Relaxed structures from a DFT study of S at the Σ5 (310)[001] symmetric tilt grain boundary in fcc Ir

They can include metastable forms and reference structures, such as a clean host or a free molecule. Learned potentials proposed many of the starting structures, and made any amorphous part.

A periodic cell (Ir176S), relaxed in r2SCAN with the first 24 atoms held:
177
Lattice="7.69 6.0794 0 -7.69 6.0794 0 0 0 27.5599" pbc="T T T"
Ir -0.961 2.527 0.591
Ir 2.884 2.526 0.591
Ir -0.961 8.606 0.591
Ir 2.884 8.606 0.591
Ir -6.729 6.672 1.089
Ir -2.884 6.672 1.089
Ir 0.961 6.672 1.089
Ir 4.806 6.672 1.089
Ir -4.806 4.866 1.811
Ir -0.961 4.866 1.811
Ir 2.884 4.866 1.811
Ir -0.961 10.945 1.811
Ir -0.961 1.826 25.749
Ir -4.806 7.905 25.749
Ir -0.961 7.905 25.749
Ir 2.884 7.905 25.749
Ir -2.884 3.633 26.471
Ir 0.961 3.632 26.471
Ir -2.884 9.712 26.471
Ir 0.961 9.712 26.471
Ir -4.806 5.566 26.968
Ir -0.961 5.566 26.968
Ir 2.884 5.566 26.968
Ir 6.729 5.566 26.968
Ir -2.881 3.017 2.308
Ir 0.961 3.017 2.309
Ir -2.884 9.096 2.306
Ir 0.963 9.097 2.306
Ir -0.961 1.219 2.909
Ir -4.806 7.301 2.904
Ir -0.961 7.299 2.905
Ir 2.884 7.301 2.904
Ir -2.884 5.446 3.534
Ir 0.96 5.446 3.534
Ir 4.803 5.45 3.526
Ir -6.729 5.45 3.525
Ir -0.963 3.632 4.179
Ir 2.881 3.634 4.176
Ir -0.963 9.715 4.165
Ir 2.883 9.713 4.175
Ir 0.961 1.82 4.745
Ir -2.884 7.901 4.741
Ir 0.96 7.902 4.741
Ir 4.805 7.899 4.744
Ir -4.806 6.07 5.341
Ir -0.962 6.067 5.346
Ir 2.882 6.07 5.341
Ir 6.728 6.067 5.342
Ir -2.885 4.248 5.964
Ir 0.959 4.249 5.964
Ir 4.801 4.255 5.955
Ir 0.964 10.334 5.954
Ir -0.963 2.404 6.589
Ir 2.88 2.411 6.584
Ir -0.962 8.498 6.56
Ir 2.885 8.491 6.584
Ir -6.728 6.69 7.16
Ir -2.887 6.693 7.154
Ir 0.96 6.693 7.155
Ir 4.801 6.69 7.16
Ir -4.807 4.848 7.783
Ir -0.964 4.848 7.779
Ir 2.881 4.846 7.783
Ir -0.963 10.933 7.758
Ir -2.884 3.032 8.405
Ir 0.955 3.032 8.405
Ir -2.874 9.111 8.378
Ir 0.946 9.112 8.379
Ir -0.965 1.196 9.004
Ir -4.818 7.286 8.994
Ir -0.966 7.287 8.975
Ir 2.889 7.286 8.993
Ir -6.741 5.463 9.569
Ir -2.886 5.472 9.569
Ir 0.96 5.472 9.567
Ir 4.815 5.462 9.569
Ir -0.964 3.65 10.208
Ir 2.881 3.649 10.215
Ir -0.964 9.715 10.208
Ir 2.881 9.729 10.214
Ir 0.944 1.796 10.844
Ir -2.897 7.893 10.802
Ir 0.966 7.892 10.803
Ir 4.815 7.876 10.844
Ir -4.847 6.071 11.405
Ir -0.965 6.111 11.367
Ir 2.916 6.071 11.404
Ir 6.724 6.053 11.432
Ir 0.949 10.311 11.949
Ir -2.906 4.241 11.968
Ir 0.973 4.242 11.969
Ir 4.807 4.231 11.95
Ir 2.874 2.437 12.637
Ir 2.885 8.518 12.637
Ir -0.967 2.372 12.692
Ir -0.965 8.535 12.74
Ir -3.042 6.595 13.144
Ir 1.114 6.595 13.145
Ir -6.739 6.568 13.193
Ir 4.809 6.569 13.192
Ir -0.963 4.832 13.69
Ir -3.01 3.425 14.375
Ir 1.083 3.422 14.375
S -0.967 6.964 14.443
Ir -2.906 9.673 14.383
Ir 0.979 9.675 14.382
Ir -4.797 5.469 14.916
Ir 2.869 5.466 14.914
Ir 6.725 5.5 14.901
Ir 0.974 1.173 15.624
Ir -2.885 7.312 15.639
Ir 0.954 7.313 15.638
Ir 4.783 7.253 15.624
Ir -0.965 3.064 16.095
Ir 2.891 3.051 16.157
Ir 2.868 9.13 16.156
Ir -0.965 9.198 16.18
Ir 4.795 4.845 16.739
Ir -2.875 4.851 16.71
Ir 0.942 4.852 16.709
Ir 0.965 10.923 16.74
Ir 6.725 6.694 17.346
Ir -4.805 6.697 17.356
Ir -0.963 6.7 17.411
Ir 2.876 6.697 17.356
Ir -2.874 2.439 17.974
Ir 0.948 2.439 17.975
Ir -2.878 8.516 18.018
Ir 0.951 8.515 18.019
Ir -0.965 4.251 18.526
Ir -4.802 4.253 18.567
Ir 2.874 4.254 18.567
Ir -0.964 10.342 18.581
Ir -6.738 6.085 19.176
Ir -2.884 6.078 19.16
Ir 0.956 6.078 19.159
Ir 4.808 6.085 19.176
Ir -0.963 1.821 19.774
Ir -4.812 7.892 19.777
Ir -0.963 7.906 19.813
Ir 2.887 7.891 19.777
Ir -2.886 3.656 20.4
Ir 0.959 3.656 20.399
Ir -2.902 9.747 20.403
Ir 0.975 9.746 20.403
Ir -0.963 5.448 20.971
Ir -4.805 5.459 20.981
Ir 2.88 5.458 20.981
Ir 6.727 5.457 20.98
Ir 0.958 1.217 21.601
Ir -2.89 7.296 21.599
Ir 0.964 7.296 21.6
Ir 4.807 7.298 21.602
Ir -0.961 3.033 22.215
Ir 2.881 3.034 22.217
Ir -0.962 9.111 22.211
Ir 2.886 9.113 22.217
Ir -2.884 4.864 22.817
Ir 0.96 4.863 22.817
Ir 4.809 4.865 22.823
Ir 0.957 10.943 22.823
Ir -4.811 6.675 23.386
Ir -0.963 6.677 23.381
Ir 2.885 6.676 23.386
Ir 6.726 6.677 23.389
Ir -2.884 2.411 24.03
Ir 0.96 2.411 24.03
Ir -2.886 8.489 24.03
Ir 0.963 8.489 24.03
Ir -4.804 4.262 24.654
Ir -0.96 4.261 24.652
Ir 2.883 4.262 24.655
Ir -0.961 10.338 24.652
Ir -6.729 6.058 25.254
Ir -2.883 6.058 25.252
Ir 0.961 6.058 25.251
Ir 4.808 6.058 25.254

A periodic cell (Ir176), relaxed in r2SCAN with the first 24 atoms held:
176
Lattice="7.69 6.0794 0 -7.69 6.0794 0 0 0 27.5599" pbc="T T T"
Ir -0.961 2.527 0.591
Ir 2.884 2.526 0.591
Ir -0.961 8.606 0.591
Ir 2.884 8.606 0.591
Ir -6.729 6.672 1.089
Ir -2.884 6.672 1.089
Ir 0.961 6.672 1.089
Ir 4.806 6.672 1.089
Ir -4.806 4.866 1.811
Ir -0.961 4.866 1.811
Ir 2.884 4.866 1.811
Ir -0.961 10.945 1.811
Ir -0.961 1.826 25.749
Ir -4.806 7.905 25.749
Ir -0.961 7.905 25.749
Ir 2.884 7.905 25.749
Ir -2.884 3.633 26.471
Ir 0.961 3.632 26.471
Ir -2.884 9.712 26.471
Ir 0.961 9.712 26.471
Ir -4.806 5.566 26.968
Ir -0.961 5.566 26.968
Ir 2.884 5.566 26.968
Ir 6.729 5.566 26.968
Ir -2.883 3.027 2.314
Ir 0.962 3.027 2.314
Ir -2.884 9.104 2.314
Ir 0.962 9.104 2.314
Ir -0.961 1.233 2.913
Ir -4.806 7.312 2.912
Ir -0.961 7.311 2.913
Ir 2.884 7.312 2.911
Ir -6.73 5.466 3.535
Ir -2.885 5.463 3.54
Ir 0.96 5.463 3.54
Ir 4.805 5.466 3.535
Ir -0.963 3.655 4.189
Ir 2.882 3.655 4.188
Ir -0.963 9.735 4.183
Ir 2.882 9.735 4.188
Ir 0.96 1.845 4.755
Ir -2.883 7.926 4.755
Ir 0.959 7.926 4.756
Ir 4.806 7.925 4.755
Ir -4.807 6.1 5.356
Ir -0.962 6.095 5.36
Ir 2.882 6.1 5.356
Ir 6.729 6.097 5.356
Ir -2.885 4.284 5.979
Ir 0.959 4.284 5.979
Ir 4.801 4.29 5.974
Ir 0.964 10.369 5.974
Ir -0.963 2.446 6.606
Ir 2.88 2.45 6.606
Ir -0.962 8.536 6.59
Ir 2.885 8.53 6.606
Ir -6.73 6.734 7.175
Ir -2.887 6.735 7.176
Ir 0.96 6.734 7.176
Ir 4.803 6.733 7.175
Ir -4.806 4.897 7.805
Ir -0.964 4.898 7.804
Ir 2.879 4.896 7.805
Ir -0.963 10.979 7.8
Ir -2.883 3.088 8.427
Ir 0.955 3.088 8.427
Ir -2.88 9.165 8.405
Ir 0.951 9.165 8.405
Ir -0.964 1.256 9.027
Ir -4.813 7.341 9.022
Ir -0.964 7.332 9.006
Ir 2.884 7.342 9.021
Ir -6.732 5.531 9.598
Ir -2.882 5.528 9.6
Ir 0.956 5.528 9.6
Ir 4.805 5.53 9.599
Ir -0.964 3.717 10.241
Ir 2.872 3.72 10.247
Ir -0.964 9.78 10.227
Ir 2.891 9.8 10.247
Ir -2.886 7.956 10.84
Ir 0.956 7.957 10.84
Ir 0.952 1.87 10.862
Ir 4.807 7.949 10.862
Ir 2.891 6.15 11.452
Ir -4.822 6.15 11.454
Ir -0.965 6.2 11.475
Ir 6.724 6.151 11.468
Ir -2.88 4.34 12.034
Ir 0.949 4.34 12.035
Ir 4.801 4.305 11.977
Ir 0.956 10.384 11.976
Ir 2.875 2.507 12.648
Ir 2.884 8.588 12.648
Ir -0.967 2.474 12.712
Ir -0.965 8.612 12.684
Ir -6.731 6.637 13.199
Ir 4.8 6.638 13.198
Ir -2.934 6.712 13.191
Ir 1.005 6.712 13.191
Ir -0.964 4.928 13.84
Ir -2.99 3.392 14.387
Ir 1.064 3.391 14.387
Ir -2.88 9.575 14.371
Ir 0.955 9.576 14.371
Ir -4.807 5.412 14.87
Ir 2.879 5.41 14.87
Ir 6.726 5.425 14.873
Ir 0.967 1.121 15.629
Ir -2.893 7.218 15.602
Ir 0.963 7.218 15.601
Ir 4.791 7.201 15.629
Ir -0.964 3.007 16.093
Ir 2.908 2.982 16.134
Ir -0.965 9.052 16.107
Ir 2.854 9.061 16.134
Ir -2.881 4.795 16.675
Ir 0.951 4.796 16.677
Ir 4.806 4.782 16.706
Ir 0.955 10.861 16.706
Ir -4.801 6.643 17.339
Ir -0.964 6.65 17.302
Ir 2.872 6.645 17.34
Ir 6.725 6.639 17.334
Ir -2.877 2.391 17.967
Ir 0.952 2.392 17.967
Ir -2.873 8.457 17.988
Ir 0.948 8.456 17.988
Ir -4.803 4.205 18.544
Ir -0.964 4.213 18.511
Ir 2.876 4.205 18.544
Ir -0.964 10.286 18.54
Ir -2.879 6.033 19.141
Ir 0.951 6.033 19.14
Ir -6.73 6.038 19.151
Ir 4.801 6.038 19.152
Ir -0.963 1.777 19.761
Ir -4.809 7.854 19.762
Ir -0.962 7.859 19.779
Ir 2.884 7.854 19.762
Ir -2.883 3.622 20.386
Ir 0.956 3.622 20.386
Ir -2.9 9.707 20.382
Ir 0.973 9.707 20.382
Ir -4.803 5.424 20.965
Ir -0.962 5.418 20.957
Ir 2.879 5.423 20.965
Ir 6.727 5.42 20.961
Ir 0.959 1.188 21.587
Ir -2.889 7.267 21.585
Ir 0.962 7.267 21.586
Ir 4.805 7.267 21.587
Ir -0.962 3.008 22.204
Ir 2.879 3.008 22.206
Ir -0.961 9.083 22.193
Ir 2.888 9.087 22.206
Ir -2.882 4.843 22.808
Ir 0.959 4.842 22.808
Ir 4.805 4.841 22.805
Ir 0.961 10.92 22.805
Ir -4.809 6.657 23.377
Ir -0.963 6.659 23.374
Ir 2.883 6.657 23.377
Ir 6.727 6.657 23.376
Ir -2.883 2.394 24.021
Ir 0.959 2.394 24.021
Ir -2.886 8.473 24.02
Ir 0.963 8.473 24.021
Ir -4.805 4.252 24.648
Ir -0.96 4.251 24.648
Ir 2.884 4.252 24.648
Ir -0.961 10.327 24.641
Ir -6.729 6.046 25.245
Ir -2.883 6.049 25.246
Ir 0.961 6.048 25.246
Ir 4.808 6.047 25.244

A periodic cell (Ir176S), relaxed in r2SCAN with the first 24 atoms held:
177
Lattice="7.69 6.0794 0 -7.69 6.0794 0 0 0 27.5599" pbc="T T T"
Ir -0.961 2.527 0.591
Ir 2.884 2.526 0.591
Ir -0.961 8.606 0.591
Ir 2.884 8.606 0.591
Ir -6.729 6.672 1.089
Ir -2.884 6.672 1.089
Ir 0.961 6.672 1.089
Ir 4.806 6.672 1.089
Ir -4.806 4.866 1.811
Ir -0.961 4.866 1.811
Ir 2.884 4.866 1.811
Ir -0.961 10.945 1.811
Ir -0.961 1.826 25.749
Ir -4.806 7.905 25.749
Ir -0.961 7.905 25.749
Ir 2.884 7.905 25.749
Ir -2.884 3.633 26.471
Ir 0.961 3.632 26.471
Ir -2.884 9.712 26.471
Ir 0.961 9.712 26.471
Ir -4.806 5.566 26.968
Ir -0.961 5.566 26.968
Ir 2.884 5.566 26.968
Ir 6.729 5.566 26.968
Ir -2.882 3.02 2.307
Ir 0.963 3.021 2.307
Ir -2.884 9.1 2.307
Ir 0.962 9.1 2.307
Ir -0.959 1.225 2.905
Ir -4.806 7.304 2.907
Ir -0.963 7.304 2.905
Ir 2.884 7.304 2.903
Ir -6.73 5.454 3.53
Ir -2.886 5.454 3.53
Ir 0.959 5.452 3.533
Ir 4.805 5.452 3.533
Ir -0.963 3.639 4.178
Ir 2.881 3.64 4.179
Ir -0.963 9.72 4.178
Ir 2.882 9.719 4.174
Ir 0.961 1.829 4.743
Ir -2.885 7.908 4.744
Ir 0.961 7.908 4.737
Ir 4.805 7.908 4.737
Ir -4.807 6.079 5.344
Ir -0.963 6.08 5.343
Ir 2.883 6.076 5.347
Ir 6.728 6.081 5.344
Ir -2.885 4.266 5.958
Ir 0.958 4.262 5.963
Ir 4.806 4.262 5.963
Ir 0.96 10.346 5.957
Ir -0.96 2.425 6.589
Ir 2.882 2.418 6.59
Ir -0.966 8.504 6.59
Ir 2.882 8.508 6.573
Ir -6.733 6.705 7.158
Ir -2.884 6.704 7.158
Ir 0.955 6.709 7.153
Ir 4.808 6.71 7.154
Ir -4.808 4.868 7.779
Ir -0.964 4.865 7.782
Ir 2.882 4.867 7.778
Ir -0.962 10.944 7.782
Ir -2.897 3.051 8.382
Ir 0.958 3.052 8.411
Ir -2.888 9.132 8.409
Ir 0.969 9.13 8.382
Ir -0.957 1.227 9.002
Ir -4.81 7.301 9.013
Ir -0.972 7.306 9.002
Ir 2.879 7.304 8.972
Ir -6.726 5.489 9.575
Ir -2.891 5.489 9.575
Ir 0.953 5.495 9.562
Ir 4.809 5.494 9.56
Ir -0.985 3.671 10.198
Ir 2.881 3.666 10.156
Ir -0.944 9.749 10.198
Ir 2.881 9.733 10.205
Ir 0.958 1.807 10.845
Ir -2.889 7.887 10.845
Ir 0.961 7.911 10.823
Ir 4.799 7.91 10.824
Ir -4.811 6.062 11.425
Ir -0.977 6.108 11.435
Ir 6.735 6.107 11.434
Ir 2.879 6.178 11.417
Ir -2.889 4.254 11.954
Ir 0.862 4.291 11.982
Ir 4.894 4.291 11.982
Ir 0.957 10.334 11.954
Ir -0.957 2.459 12.648
Ir -0.972 8.538 12.649
Ir 2.88 8.583 12.687
Ir 2.878 2.298 12.772
S 2.879 4.505 13.024
Ir -6.739 6.568 13.191
Ir -2.881 6.568 13.191
Ir 0.893 6.695 13.198
Ir 4.869 6.695 13.199
Ir -2.884 3.525 14.371
Ir 0.875 3.476 14.418
Ir -2.8 9.556 14.418
Ir 0.958 9.605 14.371
Ir -4.809 5.448 14.886
Ir -0.97 5.46 14.894
Ir 2.881 5.532 14.939
Ir 6.733 5.46 14.894
Ir 0.948 1.166 15.617
Ir -2.878 7.246 15.616
Ir 0.944 7.279 15.635
Ir 4.816 7.28 15.635
Ir -0.981 3.034 16.147
Ir -0.947 9.113 16.147
Ir 2.88 9.119 16.114
Ir 2.881 3.004 16.152
Ir -2.894 4.825 16.715
Ir 0.95 4.837 16.741
Ir 4.81 4.837 16.741
Ir 0.965 10.905 16.715
Ir -4.809 6.682 17.339
Ir -0.965 6.679 17.352
Ir 2.882 6.703 17.366
Ir 6.727 6.68 17.352
Ir -2.893 2.419 18.001
Ir 0.959 2.418 17.987
Ir -2.884 8.498 17.987
Ir 0.969 8.499 18
Ir -4.809 4.234 18.559
Ir -0.967 4.235 18.563
Ir 2.881 4.234 18.556
Ir -0.961 10.315 18.563
Ir -6.73 6.063 19.16
Ir -2.889 6.063 19.159
Ir 0.962 6.068 19.166
Ir 4.8 6.068 19.165
Ir -0.963 1.803 19.779
Ir -4.807 7.881 19.775
Ir -0.961 7.882 19.779
Ir 2.883 7.894 19.816
Ir -2.884 3.648 20.405
Ir 0.959 3.645 20.402
Ir -2.885 9.725 20.402
Ir 0.959 9.727 20.405
Ir -4.807 5.443 20.974
Ir -0.962 5.445 20.975
Ir 2.883 5.444 20.975
Ir 6.728 5.444 20.975
Ir 0.959 1.207 21.596
Ir -2.886 7.286 21.595
Ir 0.957 7.287 21.603
Ir 4.806 7.287 21.604
Ir -0.96 3.024 22.216
Ir 2.884 3.023 22.212
Ir -0.962 9.104 22.216
Ir 2.884 9.106 22.222
Ir -2.883 4.858 22.82
Ir 0.96 4.856 22.816
Ir 4.806 4.856 22.816
Ir 0.96 10.938 22.819
Ir -4.808 6.67 23.382
Ir -0.964 6.67 23.385
Ir 2.882 6.669 23.386
Ir 6.728 6.67 23.385
Ir -2.883 2.406 24.032
Ir 0.961 2.404 24.027
Ir -2.885 8.484 24.027
Ir 0.96 8.485 24.031
Ir -4.806 4.257 24.651
Ir -0.96 4.259 24.653
Ir 2.885 4.257 24.652
Ir -0.961 10.338 24.654
Ir -6.727 6.055 25.253
Ir -2.884 6.055 25.253
Ir 0.962 6.054 25.251
Ir 4.807 6.054 25.251

A periodic cell (Ir175S), relaxed in r2SCAN with the first 24 atoms held:
176
Lattice="7.69 6.0794 0 -7.69 6.0794 0 0 0 27.5599" pbc="T T T"
Ir -0.961 2.527 0.591
Ir 2.884 2.526 0.591
Ir -0.961 8.606 0.591
Ir 2.884 8.606 0.591
Ir -6.729 6.672 1.089
Ir -2.884 6.672 1.089
Ir 0.961 6.672 1.089
Ir 4.806 6.672 1.089
Ir -4.806 4.866 1.811
Ir -0.961 4.866 1.811
Ir 2.884 4.866 1.811
Ir -0.961 10.945 1.811
Ir -0.961 1.826 25.749
Ir -4.806 7.905 25.749
Ir -0.961 7.905 25.749
Ir 2.884 7.905 25.749
Ir -2.884 3.633 26.471
Ir 0.961 3.632 26.471
Ir -2.884 9.712 26.471
Ir 0.961 9.712 26.471
Ir -4.806 5.566 26.968
Ir -0.961 5.566 26.968
Ir 2.884 5.566 26.968
Ir 6.729 5.566 26.968
Ir -2.881 3.012 2.314
Ir 0.962 3.013 2.312
Ir -2.882 9.093 2.311
Ir 0.963 9.093 2.311
Ir -0.959 1.215 2.914
Ir -4.804 7.298 2.911
Ir -0.96 7.296 2.911
Ir 2.884 7.297 2.91
Ir -6.726 5.442 3.536
Ir -2.883 5.441 3.538
Ir 0.962 5.441 3.538
Ir 4.806 5.442 3.536
Ir -0.96 3.627 4.184
Ir 2.884 3.626 4.183
Ir -0.96 9.708 4.181
Ir 2.884 9.706 4.182
Ir 4.809 7.892 4.747
Ir 0.963 1.813 4.752
Ir -2.88 7.892 4.75
Ir 0.962 7.892 4.751
Ir -4.803 6.059 5.352
Ir -0.959 6.059 5.354
Ir 2.885 6.059 5.351
Ir 6.731 6.057 5.362
Ir -2.883 4.24 5.972
Ir 0.964 4.24 5.973
Ir 4.809 4.24 5.969
Ir 0.964 10.322 5.968
Ir -0.961 2.397 6.596
Ir 2.893 2.4 6.598
Ir -0.959 8.473 6.598
Ir 2.885 8.478 6.594
Ir -6.721 6.684 7.17
Ir -2.879 6.678 7.168
Ir 0.964 6.679 7.17
Ir 4.795 6.683 7.172
Ir -4.803 4.835 7.791
Ir -0.958 4.834 7.793
Ir 2.89 4.832 7.793
Ir -0.961 10.924 7.773
Ir -2.883 3.015 8.408
Ir 0.963 3.013 8.407
Ir -2.874 9.098 8.419
Ir 0.963 9.098 8.412
Ir -0.96 1.189 9.02
Ir -4.801 7.267 9.011
Ir -0.947 7.272 9.033
Ir 2.889 7.267 9.008
Ir 4.811 5.448 9.587
Ir -6.725 5.451 9.576
Ir -2.879 5.455 9.583
Ir 0.968 5.451 9.584
Ir -0.963 3.608 10.219
Ir 2.873 3.634 10.218
Ir -0.922 9.741 10.202
Ir 2.887 9.712 10.224
Ir -2.87 7.847 10.848
Ir 0.965 1.774 10.862
Ir 0.946 7.866 10.87
Ir 4.806 7.85 10.864
Ir -0.935 5.998 11.402
Ir -4.806 6.053 11.445
Ir 2.874 6.079 11.449
Ir 6.738 6.045 11.463
Ir -2.877 4.207 11.944
Ir 4.79 4.23 11.929
Ir 0.961 4.211 11.953
Ir 1.001 10.304 11.961
Ir -0.964 2.406 12.695
Ir 2.842 2.418 12.691
Ir 2.851 8.476 12.686
S -1.706 8.519 12.944
Ir -2.896 6.524 13.199
Ir 0.966 6.542 13.175
Ir -6.723 6.561 13.194
Ir 4.803 6.551 13.187
Ir -2.882 3.577 14.361
Ir 0.952 3.569 14.371
Ir -2.967 9.704 14.428
Ir 0.998 9.684 14.358
Ir -4.806 5.512 14.895
Ir -0.956 5.499 14.88
Ir 2.867 5.517 14.901
Ir 6.731 5.505 14.881
Ir 0.949 1.234 15.595
Ir -2.913 7.303 15.616
Ir 0.936 7.33 15.558
Ir 4.796 7.316 15.584
Ir -0.971 3.079 16.098
Ir 2.852 3.082 16.132
Ir -0.958 9.179 16.099
Ir 2.89 9.159 16.105
Ir -2.886 4.878 16.701
Ir 0.948 4.887 16.701
Ir 4.791 4.891 16.723
Ir 0.957 10.963 16.707
Ir -4.823 6.727 17.339
Ir -0.966 6.735 17.316
Ir 2.875 6.734 17.323
Ir 6.716 6.73 17.331
Ir -2.893 2.463 17.969
Ir 0.95 2.463 17.976
Ir -2.887 8.547 17.971
Ir 0.951 8.542 17.957
Ir -4.813 4.271 18.542
Ir -0.968 4.271 18.541
Ir 2.875 4.277 18.549
Ir -0.971 10.359 18.549
Ir -6.739 6.103 19.148
Ir -2.89 6.104 19.142
Ir 0.953 6.105 19.139
Ir 4.797 6.109 19.16
Ir -0.971 1.839 19.765
Ir -4.81 7.918 19.767
Ir -0.965 7.918 19.759
Ir 2.875 7.918 19.761
Ir -2.89 3.676 20.389
Ir 0.955 3.678 20.391
Ir -2.89 9.757 20.393
Ir 0.957 9.757 20.388
Ir -4.81 5.472 20.959
Ir -0.966 5.472 20.957
Ir 2.877 5.473 20.962
Ir 6.721 5.474 20.961
Ir 0.957 1.232 21.587
Ir -2.887 7.311 21.585
Ir 0.956 7.311 21.584
Ir 4.799 7.314 21.591
Ir -0.964 3.046 22.205
Ir 2.88 3.046 22.206
Ir -0.964 9.125 22.203
Ir 2.88 9.126 22.206
Ir -2.886 4.875 22.807
Ir 0.958 4.874 22.809
Ir 4.802 4.875 22.811
Ir 0.958 10.954 22.807
Ir -4.81 6.685 23.374
Ir -0.965 6.685 23.374
Ir 2.879 6.686 23.377
Ir 6.724 6.686 23.375
Ir -2.886 2.417 24.023
Ir 0.959 2.417 24.024
Ir -2.885 8.496 24.023
Ir 0.959 8.496 24.023
Ir -4.806 4.266 24.648
Ir -0.962 4.267 24.648
Ir 2.883 4.267 24.648
Ir -0.962 10.346 24.647
Ir -6.729 6.06 25.246
Ir -2.884 6.061 25.246
Ir 0.961 6.061 25.247
Ir 4.807 6.061 25.247

A periodic cell (Ir176S), relaxed in r2SCAN with the first 24 atoms held:
177
Lattice="7.69 6.0794 0 -7.69 6.0794 0 0 0 27.5599" pbc="T T T"
Ir -0.961 2.527 0.591
Ir 2.884 2.526 0.591
Ir -0.961 8.606 0.591
Ir 2.884 8.606 0.591
Ir -6.729 6.672 1.089
Ir -2.884 6.672 1.089
Ir 0.961 6.672 1.089
Ir 4.806 6.672 1.089
Ir -4.806 4.866 1.811
Ir -0.961 4.866 1.811
Ir 2.884 4.866 1.811
Ir -0.961 10.945 1.811
Ir -0.961 1.826 25.749
Ir -4.806 7.905 25.749
Ir -0.961 7.905 25.749
Ir 2.884 7.905 25.749
Ir -2.884 3.633 26.471
Ir 0.961 3.632 26.471
Ir -2.884 9.712 26.471
Ir 0.961 9.712 26.471
Ir -4.806 5.566 26.968
Ir -0.961 5.566 26.968
Ir 2.884 5.566 26.968
Ir 6.729 5.566 26.968
Ir -2.884 3.017 2.305
Ir 0.962 3.017 2.307
Ir -2.884 9.096 2.307
Ir 0.963 9.098 2.305
Ir -0.961 1.222 2.905
Ir -4.806 7.298 2.905
Ir -0.961 7.301 2.904
Ir 2.884 7.3 2.905
Ir -6.731 5.446 3.53
Ir -2.885 5.446 3.53
Ir 0.959 5.449 3.528
Ir 4.806 5.449 3.528
Ir -0.963 3.634 4.172
Ir 2.882 3.633 4.171
Ir -0.964 9.713 4.172
Ir 2.882 9.712 4.175
Ir 0.962 1.819 4.737
Ir -2.885 7.899 4.738
Ir 0.959 7.902 4.74
Ir 4.807 7.902 4.74
Ir -4.808 6.066 5.343
Ir -0.963 6.068 5.341
Ir 2.883 6.073 5.336
Ir 6.728 6.068 5.341
Ir -2.885 4.25 5.96
Ir 0.963 4.251 5.956
Ir 4.801 4.252 5.957
Ir 0.959 10.329 5.96
Ir -0.957 2.415 6.581
Ir 2.881 2.407 6.57
Ir -0.97 8.494 6.58
Ir 2.882 8.487 6.58
Ir -6.733 6.692 7.152
Ir -2.884 6.693 7.152
Ir 0.952 6.694 7.153
Ir 4.811 6.694 7.153
Ir -4.808 4.845 7.778
Ir -0.967 4.849 7.776
Ir 2.882 4.855 7.754
Ir -0.959 10.929 7.775
Ir -2.884 3.029 8.39
Ir 0.97 3.037 8.398
Ir -2.898 9.116 8.398
Ir 0.956 9.108 8.39
Ir -0.958 1.208 8.99
Ir -4.81 7.307 8.987
Ir -0.971 7.288 8.989
Ir 2.88 7.275 8.993
Ir 0.967 5.471 9.549
Ir 4.796 5.47 9.548
Ir -6.729 5.471 9.571
Ir -2.888 5.472 9.571
Ir -0.958 3.648 10.196
Ir 2.882 3.682 10.202
Ir -0.97 9.728 10.196
Ir 2.88 9.679 10.204
Ir 0.975 1.825 10.844
Ir -2.905 7.904 10.844
Ir 0.965 7.868 10.832
Ir 4.796 7.867 10.831
Ir -4.809 6.007 11.305
Ir -0.943 6.094 11.376
Ir 6.704 6.093 11.379
Ir 2.879 6.092 11.454
Ir -2.871 4.187 11.926
Ir 0.87 4.284 11.949
Ir 4.885 4.283 11.948
Ir 0.937 10.268 11.928
Ir -0.962 2.426 12.659
Ir -0.969 8.505 12.661
Ir 2.88 8.515 12.681
Ir 2.878 2.943 12.765
Ir -6.968 6.437 13.233
Ir -2.645 6.429 13.234
Ir 0.943 6.596 13.189
Ir 4.819 6.596 13.19
S -4.805 6.929 13.351
Ir -2.881 3.546 14.371
Ir 0.907 3.59 14.401
Ir 0.956 9.625 14.371
Ir -2.835 9.669 14.401
Ir 2.88 5.486 14.868
Ir -4.809 5.454 15.014
Ir -0.938 5.469 14.96
Ir 6.701 5.468 14.957
Ir 0.966 7.287 15.609
Ir 4.793 7.286 15.608
Ir 0.904 1.231 15.65
Ir -2.836 7.31 15.65
Ir -0.978 3.053 16.137
Ir 2.88 3.072 16.118
Ir -0.953 9.132 16.137
Ir 2.881 9.095 16.135
Ir -2.889 4.849 16.732
Ir 0.968 4.853 16.739
Ir 4.793 4.853 16.737
Ir 0.959 10.928 16.731
Ir -4.809 6.741 17.369
Ir -0.943 6.704 17.368
Ir 2.881 6.68 17.351
Ir 6.705 6.705 17.368
Ir -2.894 2.435 17.995
Ir 0.963 2.449 18
Ir -2.887 8.529 18.001
Ir 0.97 8.514 17.994
Ir -4.809 4.253 18.561
Ir -0.968 4.25 18.567
Ir 2.881 4.251 18.579
Ir -0.959 10.33 18.566
Ir -6.732 6.088 19.165
Ir -2.886 6.088 19.165
Ir 0.959 6.078 19.171
Ir 4.803 6.078 19.171
Ir -0.965 1.821 19.785
Ir -4.807 7.903 19.794
Ir -0.96 7.901 19.786
Ir 2.883 7.893 19.781
Ir -2.886 3.659 20.405
Ir 0.959 3.659 20.416
Ir -2.886 9.739 20.416
Ir 0.96 9.739 20.405
Ir -4.808 5.453 20.974
Ir -0.964 5.456 20.975
Ir 2.883 5.456 20.981
Ir 6.729 5.456 20.975
Ir 0.96 1.218 21.602
Ir -2.885 7.298 21.602
Ir 0.959 7.298 21.601
Ir 4.805 7.297 21.602
Ir -0.961 3.034 22.22
Ir 2.884 3.035 22.224
Ir -0.961 9.114 22.22
Ir 2.884 9.112 22.216
Ir -2.884 4.863 22.819
Ir 0.96 4.865 22.825
Ir 4.808 4.865 22.825
Ir 0.962 10.943 22.819
Ir -4.808 6.675 23.384
Ir -0.964 6.677 23.386
Ir 2.882 6.676 23.385
Ir 6.728 6.677 23.385
Ir -2.884 2.409 24.03
Ir 0.961 2.41 24.03
Ir -2.885 8.49 24.03
Ir 0.961 8.489 24.03
Ir -4.806 4.261 24.653
Ir -0.961 4.263 24.655
Ir 2.885 4.264 24.657
Ir -0.96 10.342 24.655
Ir -6.727 6.057 25.253
Ir -2.883 6.057 25.253
Ir 0.962 6.059 25.254
Ir 4.807 6.059 25.255
